Relaxed point defects in HfVMoGa4 (I-4m2)

Each is one defect in a periodic cell, named by the atoms that it adds and removes. Nearby atoms may have rearranged, and its site needn't be the most stable one. Unless it was free, the lattice is the bulk crystal's, which may come from another functional.

One interstitial H atom (Ga8HHf2Mo2V2), relaxed in r2SCAN with the lattice free:
15
Lattice="-0.0017 0.007 5.2333 -3.2605 -3.2209 7.8466 6.5132 -6.4602 -0.0108" pbc="T T T"
V 3.231 -6.396 3.947
Mo -0.03 -3.162 3.914
Ga 4.489 -8.399 5.22
Hf 6.487 -6.447 5.214
Ga 1.902 -4.448 5.237
Ga 4.391 -4.394 5.214
Mo 3.235 -6.404 6.529
V -0.025 -3.159 6.534
Ga -1.281 -5.15 7.841
Ga 1.252 -5.122 7.85
Ga -1.189 -1.176 7.824
H 3.219 -7.661 7.902
Ga 1.95 -8.37 10.467
Hf -0.022 -6.428 10.453
Ga -1.952 -4.455 10.463
